Relaxed point defects in MgSnN2 (P-4m2)

Each is one defect in a periodic cell, named by the atoms that it adds and removes. Nearby atoms may have rearranged, and its site needn't be the most stable one. Unless it was free, the lattice is the bulk crystal's, which may come from another functional.

Sn in place of one Mg atom (Mg31N64Sn33, charge +2), relaxed in r2SCAN+rVV10:
128
Lattice="-13.4874 0 0 0 -13.4874 0 -6.7437 -6.7437 9.7027" pbc="T T T"
Mg -10.067 -13.486 0.015
Mg -3.419 -13.486 0.014
Mg -10.105 -10.105 0
Mg -6.742 -10.109 -0.001
Mg -3.379 -10.104 -0.001
Mg -13.486 -6.742 0.005
Mg -10.109 -6.742 0
Mg -6.742 -6.742 0
Mg -3.375 -6.742 0
Mg -10.104 -3.379 0
Mg -6.742 -3.375 -0.001
Mg -3.379 -3.379 0
Sn -0.001 -0.001 -0.001
N -13.488 -11.803 1.21
N -10.117 -11.801 1.205
N -6.746 -11.801 1.204
N -3.373 -11.802 1.204
N -13.49 -8.432 1.22
N -10.12 -8.428 1.211
N -6.746 -8.428 1.21
N -3.373 -8.428 1.211
N -13.49 -5.055 1.221
N -10.12 -5.057 1.212
N -6.746 -5.057 1.211
N -3.372 -5.057 1.211
N -13.488 -1.684 1.213
N -10.118 -1.684 1.205
N -6.746 -1.684 1.204
N -3.373 -1.683 1.204
Sn -8.418 -11.801 2.429
Sn -5.071 -11.801 2.428
Sn -11.798 -8.422 2.423
Sn -8.429 -8.429 2.421
Sn -5.061 -8.429 2.421
Sn -1.693 -8.422 2.423
Sn -11.798 -5.069 2.424
Sn -8.429 -5.061 2.421
Sn -5.061 -5.061 2.421
Sn -1.693 -5.069 2.424
Sn -8.417 -1.688 2.429
Sn -5.071 -1.688 2.428
Sn -11.747 -15.183 2.464
Sn -1.742 -15.183 2.464
Sn -11.747 -11.795 2.463
Sn -1.742 -11.795 2.463
N -15.162 -13.49 3.64
N -11.809 -13.49 3.641
N -8.432 -13.489 3.638
N -5.052 -13.489 3.638
N -15.162 -10.118 3.637
N -11.811 -10.117 3.638
N -8.433 -10.117 3.64
N -5.051 -10.117 3.64
N -15.172 -6.747 3.645
N -11.803 -6.747 3.645
N -8.431 -6.745 3.639
N -5.055 -6.746 3.639
N -15.163 -3.375 3.639
N -11.81 -3.376 3.639
N -8.433 -3.374 3.639
N -5.051 -3.374 3.639
Mg -6.742 -10.119 4.84
Mg -10.114 -6.742 4.84
Mg -6.742 -6.742 4.832
Mg -3.372 -6.742 4.841
Mg -6.742 -3.364 4.84
Mg -13.486 -16.858 4.862
Mg -16.862 -13.485 4.862
Mg -13.485 -13.486 4.871
Mg -10.108 -13.485 4.862
Mg -6.741 -13.485 4.851
Mg -16.855 -10.111 4.851
Mg -13.486 -10.115 4.861
Mg -10.116 -10.113 4.851
Mg -13.487 -6.743 4.851
Mg -16.856 -3.372 4.852
Mg -10.115 -3.371 4.851
N -16.86 -15.177 6.062
N -13.489 -15.175 6.063
N -10.118 -15.177 6.062
N -6.745 -15.176 6.064
N -16.86 -11.795 6.062
N -13.489 -11.799 6.063
N -10.118 -11.795 6.063
N -6.746 -11.795 6.065
N -16.862 -8.418 6.065
N -13.491 -8.428 6.057
N -10.119 -8.419 6.063
N -6.746 -8.419 6.062
N -16.861 -5.067 6.064
N -13.491 -5.059 6.058
N -10.119 -5.066 6.062
N -6.746 -5.065 6.061
Sn -8.439 -18.491 7.238
Sn -5.052 -18.491 7.239
Sn -8.439 -8.486 7.238
Sn -5.052 -8.485 7.239
Sn -15.166 -18.541 7.279
Sn -11.813 -18.541 7.278
Sn -15.172 -15.173 7.281
Sn -11.804 -15.173 7.28
Sn -8.432 -15.161 7.273
Sn -5.057 -15.161 7.273
Sn -15.172 -11.805 7.281
Sn -11.805 -11.805 7.28
Sn -8.432 -11.815 7.274
Sn -5.057 -11.814 7.274
Sn -15.166 -8.436 7.279
Sn -11.813 -8.437 7.278
N -18.545 -16.861 8.497
N -15.172 -16.863 8.491
N -11.801 -16.863 8.49
N -8.427 -16.861 8.497
N -18.545 -13.489 8.498
N -15.172 -13.49 8.492
N -11.8 -13.49 8.491
N -8.428 -13.489 8.498
N -18.545 -10.117 8.499
N -15.172 -10.116 8.491
N -11.801 -10.116 8.49
N -8.427 -10.116 8.498
N -18.547 -6.744 8.492
N -15.176 -6.746 8.482
N -11.799 -6.746 8.481
N -8.428 -6.744 8.489
Mg -6.742 -16.81 9.687
Mg -6.742 -10.163 9.688
Mg -13.486 -6.742 9.697

Mg in place of one Sn atom (Mg33N64Sn31, charge -2), relaxed in r2SCAN+rVV10:
128
Lattice="-13.4874 0 0 0 -13.4874 0 -6.7437 -6.7437 9.7027" pbc="T T T"
Mg -13.475 -13.457 0.039
Mg -10.123 -13.457 0.038
Mg -6.747 -13.477 0.008
Mg -3.364 -13.478 0.009
Mg -13.475 -10.145 0.04
Mg -10.122 -10.145 0.038
Mg -6.746 -10.122 0.008
Mg -3.364 -10.122 0.009
Mg -13.482 -6.749 0.007
Mg -10.117 -6.749 0.007
Mg -13.483 -3.366 0.007
Mg -10.117 -3.365 0.007
N -13.494 -11.802 1.197
N -10.112 -11.802 1.195
N -6.736 -11.8 1.222
N -3.382 -11.801 1.222
N -13.489 -8.416 1.208
N -10.118 -8.416 1.208
N -6.744 -8.426 1.211
N -3.375 -8.426 1.211
N -13.493 -5.058 1.203
N -10.114 -5.058 1.203
N -6.743 -5.057 1.207
N -3.376 -5.057 1.207
N -13.49 -1.7 1.207
N -10.118 -1.699 1.207
N -6.744 -1.688 1.21
N -3.375 -1.688 1.211
Sn -15.162 -15.163 2.426
Sn -8.443 -15.163 2.425
Sn -5.059 -15.172 2.426
Sn -15.112 -11.803 2.392
Mg -11.801 -11.801 2.426
Sn -8.492 -11.802 2.39
Sn -5.058 -11.803 2.424
Sn -15.162 -8.443 2.426
Sn -8.443 -8.443 2.425
Sn -5.059 -8.434 2.427
Sn -11.803 -5.059 2.426
Sn -8.434 -5.059 2.424
Sn -5.059 -5.059 2.425
Sn -1.684 -5.059 2.424
Sn -11.803 -15.113 2.458
Sn -11.803 -8.493 2.46
N -15.187 -13.49 3.644
N -8.416 -13.489 3.642
N -5.057 -13.493 3.648
N -15.186 -10.118 3.643
N -8.416 -10.118 3.643
N -5.057 -10.114 3.648
N -15.175 -6.744 3.64
N -11.8 -6.736 3.629
N -8.426 -6.744 3.64
N -5.057 -6.744 3.644
N -15.175 -3.376 3.64
N -11.8 -3.383 3.628
N -8.426 -3.376 3.64
N -5.057 -3.376 3.644
N -11.802 -13.494 3.654
N -11.802 -10.113 3.656
Mg -10.122 -16.852 4.842
Mg -13.456 -13.476 4.812
Mg -10.145 -13.476 4.811
Mg -6.748 -13.483 4.844
Mg -3.365 -13.483 4.844
Mg -16.852 -10.118 4.844
Mg -13.457 -10.123 4.813
Mg -10.145 -10.123 4.812
Mg -6.748 -10.117 4.844
Mg -13.477 -6.747 4.842
Mg -10.121 -6.747 4.843
Mg -13.477 -3.365 4.842
Mg -16.855 -16.857 4.854
Mg -6.745 -16.857 4.854
Mg -16.855 -6.743 4.853
Mg -6.745 -6.743 4.854
N -16.863 -15.169 6.062
N -13.497 -15.167 6.061
N -10.111 -15.167 6.061
N -6.745 -15.169 6.062
N -16.864 -11.801 6.062
N -13.498 -11.8 6.064
N -10.112 -11.8 6.063
N -6.744 -11.801 6.062
N -16.863 -8.432 6.062
N -13.497 -8.432 6.061
N -10.11 -8.432 6.062
N -6.745 -8.432 6.062
N -16.86 -5.057 6.068
N -13.491 -5.056 6.063
N -10.114 -5.056 6.064
N -6.746 -5.057 6.068
Sn -18.546 -18.547 7.292
Sn -15.174 -18.546 7.291
Sn -8.43 -18.546 7.292
Sn -15.173 -15.177 7.277
Sn -11.803 -15.174 7.262
Sn -8.433 -15.177 7.277
Sn -5.059 -15.179 7.28
Sn -15.173 -11.803 7.274
Sn -11.804 -11.802 7.261
Sn -8.434 -11.804 7.273
Sn -5.06 -11.804 7.277
Sn -15.173 -8.429 7.277
Sn -11.803 -8.43 7.262
Sn -8.433 -8.429 7.277
Sn -5.059 -8.429 7.279
Sn -11.802 -5.059 7.277
N -18.543 -16.856 8.49
N -15.176 -16.855 8.492
N -11.799 -16.858 8.49
N -8.423 -16.854 8.493
N -18.544 -13.488 8.491
N -15.176 -13.489 8.491
N -11.8 -13.489 8.485
N -8.425 -13.488 8.492
N -18.544 -10.121 8.491
N -15.176 -10.119 8.491
N -11.8 -10.117 8.485
N -8.425 -10.12 8.491
N -18.544 -6.754 8.489
N -15.176 -6.753 8.491
N -8.423 -6.753 8.493
N -11.8 -6.748 8.49
Mg -13.487 -13.489 9.7
Mg -10.113 -13.489 9.7
Mg -13.486 -10.111 9.7
Mg -10.113 -10.111 9.7
